Relaxed point defects in S8O (Pca21)

Each is one defect in a periodic cell, named by the atoms that it adds and removes. Nearby atoms may have rearranged, and its site needn't be the most stable one. Unless it was free, the lattice is the bulk crystal's, which may come from another functional.

F in place of one O atom (FO7S64, charge +1), loosely relaxed in r2SCAN+rVV10:
72
Lattice="0 8.0104 -7.9094 0 -8.0104 -7.9094 -13.1763 0 0" pbc="T T T"
S -4.659 0.12 -14.711
S -11.233 -0.045 -14.549
O -9.019 -1.582 -13.416
O -2.376 1.554 -13.326
S -5.357 -2.584 -12.727
S -11.948 2.602 -12.685
S -9.736 -1.541 -12.07
S -3.095 1.512 -12.034
S -12.82 -3.753 -11.911
S -6.917 0.197 -11.942
S -6.159 3.721 -11.93
S -0.286 -0.207 -11.801
S -5.44 -1.114 -11.307
S -11.995 1.151 -11.243
S -9.249 4.577 -11.181
S -2.727 -4.556 -11.067
S -9.287 -3.493 -11.143
S -2.654 3.471 -11.049
S -8.577 -0.093 -10.89
S -1.943 0.114 -10.754
O -10.829 -1.557 -9.469
O -4.19 -6.487 -9.387
O -4.212 1.53 -9.403
F -10.602 6.515 -9.018
S -7.785 -5.431 -8.85
S -1.243 -2.612 -8.772
S -7.845 2.611 -8.804
S -1.172 5.461 -8.715
S -11.597 -4.399 -8.553
S -5.004 4.383 -8.562
S -4.995 -3.625 -8.545
S -11.552 3.705 -8.464
S -10.095 -1.506 -8.182
S -3.485 -6.502 -8.086
S -3.51 1.489 -8.102
S -7.004 -3.742 -8.02
S -6.998 4.279 -7.987
S -0.408 -4.277 -7.943
S -6.334 -0.209 -7.942
S -12.913 0.2 -7.933
S -0.379 3.771 -7.906
S -6.264 7.782 -7.928
S -12.814 -7.815 -7.835
S -9.884 6.513 -7.555
S -7.764 -6.891 -7.417
S -1.207 -1.142 -7.351
S -7.825 1.128 -7.395
S -1.159 6.912 -7.276
S -10.473 -3.471 -7.195
S -3.911 3.477 -7.162
S -3.917 -4.535 -7.138
S -10.465 4.484 -6.984
S -11.251 -0.114 -6.889
S -4.715 0.127 -6.832
O -8.931 -1.51 -5.555
O -2.408 1.517 -5.418
S -5.313 -2.622 -4.835
S -12.015 2.579 -4.837
S -8.138 -4.366 -4.637
S -8.149 3.615 -4.598
S -1.646 4.38 -4.55
S -1.594 -3.607 -4.544
S -9.63 -1.472 -4.254
S -3.114 1.478 -4.12
S -12.762 -3.71 -4.007
S -6.809 0.197 -3.995
S -6.166 3.751 -3.989
S -0.317 -0.235 -3.941
S -5.365 -1.162 -3.404
S -11.996 1.107 -3.421
S -8.487 -0.09 -2.96
S -1.926 0.108 -2.82

F in place of one O atom (FO7S64, charge -1), loosely relaxed in r2SCAN+rVV10:
72
Lattice="0 8.0104 -7.9094 0 -8.0104 -7.9094 -13.1763 0 0" pbc="T T T"
S -11.186 -0.253 -14.757
S -4.664 0.084 -14.677
O -2.395 1.511 -13.304
O -8.7 -1.519 -13.147
S -11.986 2.585 -12.789
S -5.367 -2.585 -12.654
S -3.094 1.495 -11.999
S -12.778 -3.748 -11.884
S -9.546 -1.477 -11.949
S -0.28 -0.22 -11.842
S -6.31 3.747 -11.834
S -6.806 0.236 -11.664
S -11.95 1.125 -11.362
S -5.326 -1.146 -11.201
S -2.682 3.478 -11.073
S -2.701 -4.529 -11.032
S -9.264 -3.493 -11.002
S -1.882 0.139 -10.717
S -8.416 -0.136 -10.56
O -10.815 -1.562 -9.434
O -4.18 -6.495 -9.334
O -4.178 1.521 -9.334
S -1.245 5.412 -8.755
S -7.803 -5.47 -8.744
S -1.239 -2.609 -8.741
S -7.8 2.616 -8.748
S -11.581 -4.378 -8.506
S -11.631 3.596 -8.513
S -4.983 4.398 -8.507
S -5.014 -3.657 -8.45
S -10.07 -1.489 -8.153
S -3.477 -6.531 -8.033
S -12.882 0.213 -7.986
S -3.478 1.51 -8.03
S -6.99 4.31 -7.961
S -12.895 -7.801 -7.891
S -0.397 -4.271 -7.914
S -7.008 -3.796 -7.886
S -0.412 3.73 -7.927
S -10.062 6.437 -7.921
S -6.276 7.753 -7.885
S -6.296 -0.18 -7.824
S -1.183 -1.107 -7.355
S -7.79 -6.96 -7.35
S -7.775 1.178 -7.286
S -1.188 6.903 -7.346
S -10.454 4.594 -7.151
S -3.91 -4.568 -7.062
S -10.457 -3.444 -7.149
S -3.9 3.496 -7.098
S -11.23 -0.052 -6.91
S -4.66 0.142 -6.738
O -8.716 -1.599 -5.625
O -2.393 1.573 -5.402
S -11.995 2.598 -4.86
S -5.445 -2.62 -4.764
S -1.593 -3.635 -4.571
S -8.307 -4.436 -4.514
S -9.682 -1.461 -4.495
S -8.174 3.635 -4.504
S -1.607 4.413 -4.502
S -3.094 1.512 -4.098
S -12.76 -3.736 -4.035
S -0.289 -0.22 -3.999
S -6.17 3.726 -3.952
S -6.939 0.267 -3.948
S -11.913 1.071 -3.506
S -5.476 -1.11 -3.384
S -9.462 -3.31 -3.313
S -8.671 -0.156 -3.028
S -1.872 0.132 -2.854
F -10.897 -1.338 -2.677

F in place of one O atom (FO7S64, atomic moments summing to 0.8 μB), loosely relaxed in r2SCAN+rVV10:
72
Lattice="0 8.0104 -7.9094 0 -8.0104 -7.9094 -13.1763 0 0" pbc="T T T"
S -11.156 -0.091 -14.925
S -4.628 0.072 -14.698
O -2.371 1.509 -13.318
O -8.797 -1.537 -13.226
S -11.962 2.6 -12.782
S -5.389 -2.612 -12.699
S -12.782 -3.701 -11.96
S -9.602 -1.481 -11.988
S -3.076 1.479 -12.019
S -0.254 -0.214 -11.856
S -6.242 3.745 -11.871
S -6.818 0.215 -11.745
S -11.933 1.135 -11.354
S -5.352 -1.167 -11.25
S -2.687 -4.531 -11.073
S -2.689 3.467 -11.078
S -9.343 4.577 -11.093
S -9.281 -3.479 -11.022
S -8.444 -0.124 -10.651
S -1.869 0.12 -10.737
O -4.165 -6.506 -9.361
O -10.785 -1.522 -9.404
O -4.175 1.496 -9.368
S -1.241 -2.591 -8.761
S -1.268 5.443 -8.764
S -7.816 -5.456 -8.723
S -7.84 2.588 -8.724
S -11.643 3.66 -8.592
S -11.6 -4.363 -8.544
S -5.002 -3.661 -8.493
S -5.004 4.36 -8.523
S -3.465 -6.532 -8.059
S -10.076 -1.485 -8.105
S -3.486 1.48 -8.059
S -12.9 -7.788 -8.005
S -0.415 -4.271 -7.956
S -0.409 3.771 -7.954
S -9.988 6.519 -7.977
S -6.999 -3.771 -7.92
S -12.894 0.216 -7.928
S -6.996 4.273 -7.944
S -6.269 7.764 -7.873
S -6.31 -0.217 -7.85
S -7.755 -6.926 -7.299
S -1.2 -1.115 -7.346
S -7.792 1.127 -7.293
S -10.474 4.645 -7.251
S -1.139 6.914 -7.344
S -10.491 -3.457 -7.157
S -3.901 -4.566 -7.101
S -3.9 3.462 -7.128
S -11.254 -0.091 -6.843
S -4.668 0.109 -6.774
O -8.946 -1.541 -5.469
O -2.398 1.548 -5.422
S -11.973 2.637 -4.889
S -5.421 -2.599 -4.803
S -1.61 -3.639 -4.581
S -1.62 4.405 -4.567
S -8.239 -4.415 -4.518
S -8.212 3.613 -4.521
S -9.706 -1.484 -4.195
S -3.095 1.504 -4.118
S -12.777 -3.733 -4.044
S -0.266 -0.192 -3.987
S -6.199 3.707 -3.995
S -6.898 0.226 -3.895
S -11.943 1.153 -3.48
S -5.422 -1.138 -3.373
S -1.878 0.132 -2.862
S -8.546 -0.153 -2.848
F -10.904 -1.469 -1.976

F in place of one O atom (FO7S64, charge +1), relaxed in HSE06:
72
Lattice="0 8.0104 -7.9094 0 -8.0104 -7.9094 -13.1763 0 0" pbc="T T T"
S -4.678 0.158 -14.73
S -11.258 -0.074 -14.548
O -9.109 -1.572 -13.403
O -2.42 1.526 -13.302
S -5.352 -2.58 -12.723
S -11.942 2.593 -12.677
S -9.747 -1.545 -12.038
S -6.923 0.171 -11.99
S -3.081 1.509 -11.994
S -12.831 -3.788 -11.903
S -6.178 3.757 -11.927
S -0.295 -0.173 -11.825
S -5.454 -1.098 -11.341
S -12.008 1.145 -11.255
S -9.285 -3.467 -11.177
S -9.242 4.599 -11.188
S -2.708 -4.586 -11.091
S -2.657 3.446 -11.074
S -8.574 -0.131 -10.929
S -1.929 0.157 -10.751
O -4.145 -6.499 -9.36
O -10.766 -1.542 -9.432
O -4.168 1.511 -9.378
F -10.582 6.531 -8.983
S -7.782 -5.426 -8.84
S -1.24 -2.61 -8.766
S -7.834 2.604 -8.81
S -1.169 5.475 -8.722
S -11.612 -4.354 -8.559
S -5.004 -3.669 -8.556
S -5.015 4.332 -8.571
S -11.557 3.765 -8.486
S -10.099 -1.506 -8.125
S -3.526 1.489 -8.061
S -3.496 -6.503 -8.046
S -6.975 -3.771 -7.998
S -6.323 -0.176 -7.966
S -12.91 0.17 -7.96
S -6.974 4.241 -7.981
S -6.266 7.822 -7.961
S -12.802 -7.836 -7.862
S -0.389 -4.25 -7.939
S -0.345 3.819 -7.9
S -9.936 6.516 -7.517
S -7.752 -6.888 -7.433
S -1.197 -1.136 -7.373
S -7.807 1.125 -7.419
S -1.13 6.916 -7.295
S -10.484 -3.443 -7.2
S -3.916 3.444 -7.172
S -3.925 -4.566 -7.149
S -10.474 4.511 -6.997
S -11.271 -0.158 -6.889
S -4.724 0.16 -6.838
O -8.992 -1.497 -5.504
O -2.449 1.489 -5.388
S -5.319 -2.609 -4.829
S -12.008 2.57 -4.828
S -8.126 -4.334 -4.639
S -1.572 -3.663 -4.563
S -8.125 3.657 -4.618
S -1.617 4.323 -4.577
S -9.629 -1.472 -4.186
S -3.103 1.475 -4.078
S -12.782 -3.751 -3.987
S -0.311 -0.213 -3.961
S -6.81 0.177 -4.015
S -6.181 3.78 -3.986
S -5.371 -1.147 -3.423
S -12.009 1.102 -3.432
S -8.471 -0.119 -2.964
S -1.904 0.152 -2.833

F in place of one O atom (FO7S64, atomic moments summing to 0.7 μB), loosely relaxed in HSE06:
72
Lattice="0 8.0104 -7.9094 0 -8.0104 -7.9094 -13.1763 0 0" pbc="T T T"
S -11.189 -0.13 -14.903
S -4.651 0.12 -14.707
O -2.419 1.494 -13.294
O -8.847 -1.518 -13.205
S -11.967 2.592 -12.782
S -5.385 -2.603 -12.701
S -3.065 1.48 -11.979
S -12.802 -3.742 -11.933
S -9.583 -1.484 -11.944
S -0.265 -0.186 -11.879
S -6.252 3.765 -11.871
S -6.821 0.183 -11.764
S -11.952 1.128 -11.379
S -5.359 -1.164 -11.269
S -2.672 -4.562 -11.084
S -2.677 3.437 -11.096
S -9.333 4.6 -11.118
S -9.262 -3.451 -11.035
S -1.857 0.165 -10.744
S -8.422 -0.177 -10.648
O -10.741 -1.498 -9.375
O -4.131 -6.518 -9.339
O -4.14 1.48 -9.341
S -1.237 -2.578 -8.766
S -1.262 5.443 -8.76
S -7.811 -5.463 -8.726
S -7.825 2.58 -8.732
S -11.612 -4.315 -8.555
S -11.655 3.698 -8.599
S -5.019 -3.707 -8.509
S -5.017 4.311 -8.54
S -10.089 -1.484 -8.061
S -12.893 -7.817 -8.017
S -3.486 -6.529 -8.023
S -3.502 1.48 -8.02
S -10.027 6.511 -7.963
S -0.391 -4.224 -7.945
S -6.975 -3.809 -7.908
S -6.301 -0.185 -7.879
S -12.887 0.191 -7.944
S -0.395 3.805 -7.933
S -6.971 4.231 -7.928
S -6.266 7.797 -7.904
S -1.183 -1.111 -7.366
S -1.143 6.915 -7.363
S -7.743 -6.93 -7.324
S -7.768 1.129 -7.313
S -10.485 4.649 -7.257
S -10.498 -3.429 -7.168
S -3.908 -4.591 -7.118
S -3.911 3.433 -7.142
S -11.27 -0.137 -6.84
S -4.682 0.15 -6.779
O -8.968 -1.525 -5.447
O -2.435 1.53 -5.399
S -11.978 2.628 -4.878
S -5.415 -2.599 -4.793
S -8.213 -4.347 -4.557
S -1.592 -3.683 -4.593
S -1.599 4.355 -4.579
S -8.186 3.661 -4.532
S -9.689 -1.486 -4.17
S -3.074 1.504 -4.08
S -12.797 -3.771 -4.036
S -0.274 -0.153 -4.01
S -6.214 3.752 -3.972
S -6.912 0.191 -3.946
S -11.965 1.156 -3.48
S -5.44 -1.126 -3.399
S -8.543 -0.169 -2.876
S -1.864 0.173 -2.867
F -10.882 -1.466 -1.923

F in place of one O atom (FO7S64, charge -1), loosely relaxed in HSE06:
72
Lattice="0 8.0104 -7.9094 0 -8.0104 -7.9094 -13.1763 0 0" pbc="T T T"
S -11.207 -0.276 -14.753
S -4.688 0.124 -14.684
O -2.444 1.495 -13.275
O -8.728 -1.513 -13.121
S -11.987 2.58 -12.783
S -5.362 -2.574 -12.656
S -3.08 1.496 -11.953
S -12.806 -3.773 -11.877
S -9.524 -1.484 -11.905
S -0.287 -0.188 -11.871
S -6.341 3.795 -11.811
S -6.803 0.207 -11.677
S -11.967 1.121 -11.377
S -5.333 -1.144 -11.216
S -2.674 3.451 -11.084
S -2.687 -4.561 -11.042
S -9.237 -3.465 -11.004
S -1.869 0.174 -10.726
S -8.394 -0.186 -10.561
O -10.758 -1.539 -9.411
O -4.139 -6.513 -9.307
O -4.133 1.506 -9.306
S -1.236 5.421 -8.759
S -7.806 -5.472 -8.736
S -1.233 -2.598 -8.743
S -7.802 2.606 -8.746
S -11.597 -4.325 -8.529
S -5.03 -3.707 -8.465
S -11.638 3.627 -8.511
S -5.005 4.346 -8.526
S -10.074 -1.487 -8.112
S -3.499 -6.533 -7.989
S -12.874 0.189 -8.005
S -3.494 1.51 -7.986
S -12.876 -7.83 -7.914
S -0.373 -4.23 -7.908
S -6.988 -3.829 -7.875
S -0.395 3.775 -7.914
S -6.97 4.267 -7.945
S -10.095 6.43 -7.901
S -6.279 7.787 -7.912
S -6.29 -0.157 -7.847
S -7.779 -6.958 -7.358
S -1.159 -1.104 -7.372
S -1.176 6.908 -7.374
S -7.76 1.167 -7.311
S -10.466 -3.414 -7.171
S -10.472 4.6 -7.15
S -3.919 -4.595 -7.079
S -3.91 3.468 -7.118
S -11.242 -0.101 -6.916
S -4.677 0.184 -6.745
O -8.73 -1.592 -5.624
O -2.445 1.551 -5.37
S -11.997 2.607 -4.859
S -5.472 -2.603 -4.769
S -1.579 -3.682 -4.581
S -8.293 -4.378 -4.537
S -9.657 -1.464 -4.477
S -8.15 3.67 -4.505
S -1.599 4.365 -4.521
S -12.781 -3.77 -4.027
S -0.289 -0.179 -4.022
S -6.955 0.244 -3.974
S -3.08 1.506 -4.047
S -6.181 3.769 -3.939
S -11.934 1.086 -3.52
S -5.519 -1.11 -3.394
S -9.463 -3.287 -3.337
S -8.664 -0.192 -3.043
S -1.855 0.168 -2.859
F -10.842 -1.344 -2.673

One O vacancy (O7S64), loosely relaxed in r2SCAN+rVV10:
71
Lattice="0 8.0104 -7.9094 0 -8.0104 -7.9094 -13.1763 0 0" pbc="T T T"
S -11.201 -0.151 -15.018
S -4.674 0.113 -14.715
O -2.383 1.517 -13.344
O -8.888 -1.512 -13.238
S -11.966 2.577 -12.794
S -5.388 -2.596 -12.726
S -12.771 -3.703 -11.957
S -9.644 -1.479 -11.979
S -3.09 1.48 -12.045
S -0.281 -0.226 -11.886
S -6.176 3.735 -11.899
S -6.848 0.216 -11.764
S -11.954 1.11 -11.37
S -5.352 -1.145 -11.285
S -2.677 -4.532 -11.093
S -2.687 3.458 -11.093
S -9.271 4.542 -11.095
S -9.277 -3.479 -11.032
S -1.889 0.118 -10.76
S -8.452 -0.143 -10.64
O -4.205 -6.487 -9.392
O -10.802 -1.519 -9.368
O -4.194 1.517 -9.381
S -7.814 -5.426 -8.753
S -1.232 -2.589 -8.784
S -7.792 2.595 -8.765
S -1.295 5.39 -8.757
S -11.679 3.584 -8.603
S -11.593 -4.377 -8.529
S -4.996 -3.632 -8.525
S -4.979 4.384 -8.517
S -10.19 6.477 -8.223
S -3.496 -6.523 -8.093
S -10.093 -1.492 -8.07
S -3.486 1.486 -8.082
S -13.001 -7.766 -7.962
S -0.417 -4.27 -7.971
S -6.982 4.286 -7.97
S -6.989 -3.744 -7.946
S -6.3 -0.215 -7.863
S -12.902 0.212 -7.88
S -0.437 3.72 -7.933
S -6.312 7.788 -7.883
S -1.217 -1.13 -7.351
S -10.438 4.631 -7.367
S -7.787 -6.888 -7.324
S -7.772 1.145 -7.323
S -1.197 6.876 -7.344
S -3.897 -4.547 -7.137
S -10.497 -3.474 -7.131
S -3.91 3.453 -7.118
S -11.276 -0.123 -6.78
S -4.654 0.102 -6.793
O -8.979 -1.52 -5.433
O -2.371 1.543 -5.44
S -11.954 2.631 -4.865
S -5.349 -2.599 -4.806
S -8.167 -4.386 -4.572
S -1.617 -3.637 -4.595
S -1.606 4.404 -4.585
S -8.21 3.628 -4.543
S -12.79 -3.758 -4.06
S -9.669 -1.486 -4.126
S -3.086 1.505 -4.146
S -0.278 -0.185 -3.95
S -6.844 0.215 -3.955
S -6.201 3.73 -4.008
S -5.372 -1.129 -3.385
S -11.978 1.179 -3.421
S -8.483 -0.099 -2.868
S -1.914 0.128 -2.86

One O vacancy (O7S64, charge -2), loosely relaxed in r2SCAN+rVV10:
71
Lattice="0 8.0104 -7.9094 0 -8.0104 -7.9094 -13.1763 0 0" pbc="T T T"
S -11.035 -0.151 -15.114
S -4.677 0.245 -14.602
O -8.83 -1.394 -13.254
O -2.492 1.634 -13.184
S -12.373 2.661 -13.077
S -5.34 -2.558 -12.726
S -7.786 3.218 -12.604
S -12.759 -3.77 -11.975
S -9.592 -1.399 -11.996
S -3.16 1.568 -11.868
S -0.347 -0.147 -11.837
S -6.762 0.234 -11.679
S -9.485 3.857 -11.68
S -12.031 1.275 -11.603
S -6.051 3.759 -11.638
S -9.303 -3.459 -11.159
S -5.299 -1.173 -11.224
S -2.694 -4.482 -11.053
S -2.704 3.523 -10.886
S -8.386 -0.158 -10.592
S -1.864 0.239 -10.616
O -4.097 -6.414 -9.279
O -10.72 -1.542 -9.331
O -4.173 1.483 -9.255
S -7.728 -5.564 -9.043
S -1.143 -2.579 -8.905
S -7.763 2.548 -8.75
S -11.533 -4.452 -8.675
S -11.681 3.596 -8.656
S -1.299 5.427 -8.663
S -5.041 -3.532 -8.529
S -4.972 4.368 -8.445
S -10.073 6.462 -8.36
S -0.368 -4.311 -8.151
S -7.014 -3.693 -8.063
S -12.875 -7.764 -8.018
S -10.031 -1.613 -8.015
S -6.993 4.261 -7.956
S -3.449 -6.39 -7.944
S -3.486 1.463 -7.941
S -0.405 3.75 -7.887
S -6.31 -0.247 -7.762
S -12.798 0.163 -7.79
S -6.248 7.811 -7.835
S -7.757 -6.852 -7.464
S -1.175 -1.167 -7.426
S -10.402 4.646 -7.447
S -7.793 1.123 -7.276
S -1.093 6.935 -7.284
S -10.456 -3.603 -7.206
S -3.921 -4.375 -7.098
S -3.917 3.454 -7.024
S -11.247 -0.383 -6.651
S -4.694 0.113 -6.661
O -9.197 -1.864 -5.682
O -2.463 1.515 -5.333
S -11.996 2.547 -4.92
S -8.198 3.736 -4.688
S -5.354 -2.498 -4.583
S -1.599 4.381 -4.574
S -1.862 -3.478 -4.463
S -12.94 -3.617 -4.285
S -9.606 -2.11 -4.203
S -6.208 3.745 -4.087
S -3.145 1.525 -4.017
S -0.374 -0.223 -3.943
S -6.985 0.415 -3.931
S -11.963 1.057 -3.526
S -5.532 -0.921 -3.265
S -1.916 0.185 -2.752
S -8.605 0.483 -2.765

One O vacancy (O7S64, charge -1, atomic moments summing to 0.6 μB), loosely relaxed in r2SCAN+rVV10:
71
Lattice="0 8.0104 -7.9094 0 -8.0104 -7.9094 -13.1763 0 0" pbc="T T T"
S -11.133 -0.166 -15.054
S -4.668 0.146 -14.684
O -8.864 -1.444 -13.254
O -2.454 1.573 -13.26
S -12.178 2.609 -12.948
S -5.378 -2.569 -12.731
S -12.759 -3.707 -11.973
S -9.624 -1.433 -11.996
S -3.143 1.522 -11.954
S -0.323 -0.203 -11.863
S -6.166 3.706 -11.848
S -6.826 0.24 -11.721
S -11.997 1.184 -11.496
S -5.349 -1.15 -11.263
S -9.408 4.188 -11.252
S -2.676 -4.507 -11.082
S -9.299 -3.458 -11.092
S -2.725 3.49 -10.985
S -1.888 0.17 -10.686
S -8.437 -0.144 -10.616
O -4.143 -6.455 -9.356
O -10.743 -1.522 -9.341
O -4.169 1.491 -9.327
S -7.761 -5.434 -8.843
S -1.2 -2.579 -8.804
S -7.793 2.537 -8.733
S -1.298 5.419 -8.704
S -11.566 -4.391 -8.577
S -11.693 3.597 -8.649
S -5 -3.596 -8.528
S -5.004 4.352 -8.488
S -10.128 6.487 -8.303
S -12.938 -7.781 -7.996
S -3.476 -6.469 -8.033
S -0.398 -4.281 -8.026
S -6.999 -3.723 -7.994
S -10.036 -1.537 -8.037
S -3.476 1.47 -8.018
S -7.012 4.253 -7.961
S -12.83 0.198 -7.856
S -0.424 3.742 -7.91
S -6.276 7.807 -7.904
S -6.279 -0.247 -7.824
S -7.762 -6.874 -7.387
S -1.171 -1.135 -7.357
S -10.443 4.655 -7.43
S -7.748 1.109 -7.265
S -1.16 6.914 -7.302
S -10.463 -3.525 -7.152
S -3.916 -4.484 -7.11
S -3.932 3.442 -7.074
S -11.229 -0.189 -6.734
S -4.639 0.079 -6.747
O -9.057 -1.73 -5.501
O -2.403 1.524 -5.388
S -11.965 2.611 -4.882
S -5.383 -2.587 -4.751
S -8.101 -4.604 -4.631
S -8.213 3.689 -4.61
S -1.597 4.397 -4.59
S -1.756 -3.568 -4.53
S -12.881 -3.696 -4.184
S -9.741 -1.762 -4.158
S -3.107 1.508 -4.086
S -6.213 3.747 -4.05
S -0.281 -0.192 -3.933
S -6.794 0.33 -3.945
S -11.94 1.148 -3.455
S -5.39 -1.064 -3.352
S -8.466 0.202 -2.893
S -1.881 0.179 -2.803

One interstitial H atom (HO8S64, charge +1), loosely relaxed in r2SCAN+rVV10:
73
Lattice="0 8.0104 -7.9094 0 -8.0104 -7.9094 -13.1763 0 0" pbc="T T T"
S -4.689 0.109 -14.749
S -11.291 -0.058 -14.602
O -9.059 -1.551 -13.409
O -2.367 1.504 -13.353
S -5.35 -2.6 -12.766
S -11.934 2.582 -12.708
S -9.726 -1.523 -12.067
S -3.09 1.477 -12.063
S -6.144 3.72 -11.953
S -12.796 -3.734 -11.937
S -6.888 0.196 -11.93
S -0.28 -0.223 -11.81
S -5.402 -1.13 -11.343
S -11.982 1.137 -11.258
S -9.246 4.551 -11.171
S -2.705 -4.566 -11.091
S -9.289 -3.49 -11.149
S -2.679 3.453 -11.096
S -8.538 -0.108 -10.857
S -1.938 0.1 -10.758
O -10.801 -1.56 -9.434
O -4.206 1.528 -9.427
O -10.774 6.561 -9.234
S -7.804 -5.419 -8.848
S -1.219 -2.617 -8.781
S -7.825 2.603 -8.802
S -1.177 5.403 -8.748
S -4.992 -3.645 -8.571
S -4.993 4.372 -8.562
S -11.57 -4.405 -8.537
S -11.569 3.657 -8.525
S -3.492 -6.528 -8.112
S -10.072 -1.514 -8.148
S -3.496 1.479 -8.13
S -0.391 -4.289 -7.963
S -6.993 -3.743 -8.019
S -6.322 -0.212 -7.953
S -0.396 3.689 -7.96
S -6.988 4.277 -7.988
S -6.306 7.787 -7.95
S -12.903 -7.829 -7.85
S -12.889 0.186 -7.92
S -10.066 6.547 -7.805
S -7.793 -6.882 -7.416
S -1.196 -1.152 -7.354
S -7.805 1.125 -7.387
S -1.217 6.832 -7.288
S -3.903 -4.555 -7.172
S -10.46 -3.48 -7.163
S -3.894 3.458 -7.171
S -10.507 4.519 -7.081
S -4.687 0.107 -6.862
S -11.238 -0.129 -6.85
O -8.909 -1.526 -5.527
O -2.355 1.495 -5.428
S -5.312 -2.619 -4.864
S -11.987 2.602 -4.861
S -8.133 -4.391 -4.627
S -1.603 -3.637 -4.587
S -8.168 3.615 -4.617
S -1.626 4.37 -4.576
S -9.613 -1.486 -4.228
S -3.077 1.465 -4.141
S -12.773 -3.733 -4.044
S -6.792 0.198 -3.995
S -6.173 3.733 -4.044
S -0.257 -0.233 -3.915
S -5.332 -1.161 -3.427
S -11.95 1.144 -3.433
S -8.455 -0.107 -2.936
S -1.885 0.116 -2.817
O -4.187 1.505 -1.51
H -11.72 -1.109 -1.251

One interstitial H atom (HO8S64, charge -1), loosely relaxed in r2SCAN+rVV10:
73
Lattice="0 8.0104 -7.9094 0 -8.0104 -7.9094 -13.1763 0 0" pbc="T T T"
S -11.377 -0.088 -14.59
S -4.888 0.248 -14.625
O -8.969 -1.395 -13.38
O -2.482 1.561 -13.265
S -5.356 -2.668 -12.771
S -11.906 2.6 -12.674
S -9.662 -1.437 -12.075
S -12.758 -3.783 -11.936
S -3.112 1.527 -11.927
S -0.264 -0.186 -11.788
S -6.77 0.128 -11.738
S -5.871 3.765 -11.721
S -9.346 -3.483 -11.257
S -5.338 -1.298 -11.25
S -11.962 1.161 -11.217
S -9.288 4.646 -11.093
S -2.677 -4.547 -11.039
S -2.569 3.465 -10.968
S -8.439 -0.203 -10.696
S -1.91 0.11 -10.703
O -4.228 -6.482 -9.326
O -10.741 -1.617 -9.33
O -4.163 1.528 -9.344
S -7.79 -5.445 -9.13
S -7.749 2.639 -8.877
S -1.17 -2.636 -8.759
S -5.033 -3.611 -8.631
S -11.662 3.733 -8.575
S -1.32 5.467 -8.641
S -11.527 -4.456 -8.516
S -4.925 4.398 -8.482
S -7.076 -3.727 -8.283
S -10.307 6.666 -8.208
S -3.586 -6.475 -7.995
S -10.022 -1.593 -8.035
S -3.476 1.477 -8.033
S -6.951 4.306 -8.023
S -0.351 -4.316 -7.948
S -6.297 -0.2 -7.922
S -0.441 3.786 -7.872
S -6.396 7.825 -7.937
S -12.806 0.155 -7.849
S -13.05 -7.709 -7.687
S -7.943 -6.841 -7.642
S -7.785 1.169 -7.444
S -1.157 -1.16 -7.346
S -10.504 4.65 -7.24
S -1.332 6.91 -7.19
S -4.033 -4.466 -7.13
S -10.408 -3.588 -7.109
S -3.891 3.441 -7.069
S -4.691 0.104 -6.788
S -11.212 -0.249 -6.725
H -6.487 -5.586 -5.844
O -9.016 -1.711 -5.532
O -2.424 1.485 -5.367
S -7.342 -4.896 -5.055
S -11.992 2.52 -4.844
S -8.248 3.668 -4.771
S -5.076 -2.519 -4.613
S -1.543 -3.624 -4.491
S -1.593 4.361 -4.539
S -9.759 -1.771 -4.221
S -6.256 3.645 -4.173
S -6.994 0.221 -4.118
S -3.127 1.481 -4.065
S -12.696 -3.706 -3.987
S -0.341 -0.254 -3.884
S -11.995 1.068 -3.406
S -5.465 -0.971 -3.338
S -8.658 0.001 -3.06
S -1.952 0.108 -2.774
O -11.224 -1.337 -1.443

One interstitial H atom (HO8S64, atomic moments summing to 0.7 μB), loosely relaxed in r2SCAN+rVV10:
73
Lattice="0 8.0104 -7.9094 0 -8.0104 -7.9094 -13.1763 0 0" pbc="T T T"
S -4.658 0.105 -14.728
S -11.285 0.297 -14.74
O -8.904 -1.603 -13.386
O -2.39 1.549 -13.348
S -5.385 -2.625 -12.757
S -12.011 2.63 -12.777
S -9.67 -1.525 -12.125
S -3.1 1.501 -12.051
S -12.756 -3.725 -11.962
S -6.178 3.721 -11.957
S -0.276 -0.181 -11.877
S -6.871 0.191 -11.902
S -5.391 -1.154 -11.335
S -11.992 1.182 -11.322
S -2.671 -4.539 -11.107
S -9.285 -3.48 -11.096
S -2.709 3.476 -11.077
S -9.288 4.506 -11.139
S -8.512 -0.134 -10.823
S -1.913 0.117 -10.781
O -4.186 -6.492 -9.397
O -10.796 -1.49 -9.418
O -4.189 1.514 -9.387
O -10.808 6.359 -9.326
S -7.692 2.566 -8.902
S -7.802 -5.44 -8.795
S -1.274 -2.558 -8.785
S -1.158 5.428 -8.715
S -11.621 -4.327 -8.6
S -11.597 3.488 -8.585
S -4.987 -3.645 -8.546
S -4.921 4.385 -8.539
S -3.48 -6.524 -8.097
S -10.089 -1.474 -8.119
S -3.472 1.481 -8.094
S -6.939 4.261 -8.062
S -12.917 -7.734 -7.953
S -0.432 -4.247 -8.007
S -6.989 -3.751 -7.991
S -6.273 -0.24 -7.909
S -12.907 0.227 -7.898
S -0.381 3.697 -7.935
S -9.97 6.299 -7.94
S -6.289 7.782 -7.91
S -7.786 -6.907 -7.37
S -7.759 1.132 -7.443
S -1.225 -1.106 -7.347
S -1.18 6.906 -7.286
S -10.498 -3.466 -7.199
S -10.388 4.289 -7.215
S -3.895 -4.55 -7.146
S -3.871 3.453 -7.126
S -11.268 -0.113 -6.815
S -4.665 0.12 -6.796
O -8.975 -1.531 -5.459
O -2.374 1.509 -5.434
S -5.361 -2.6 -4.847
S -11.948 2.588 -4.843
S -8.176 -4.395 -4.62
S -1.637 -3.588 -4.553
S -8.196 3.587 -4.564
S -1.585 4.375 -4.602
S -9.685 -1.518 -4.162
S -3.087 1.489 -4.138
S -12.803 -3.693 -4.029
S -6.191 3.709 -4.017
S -0.283 -0.217 -3.929
S -6.884 0.192 -3.935
S -5.387 -1.147 -3.407
S -11.978 1.142 -3.398
S -8.519 -0.152 -2.853
S -1.923 0.112 -2.844
H -11.708 -1.244 -1.248
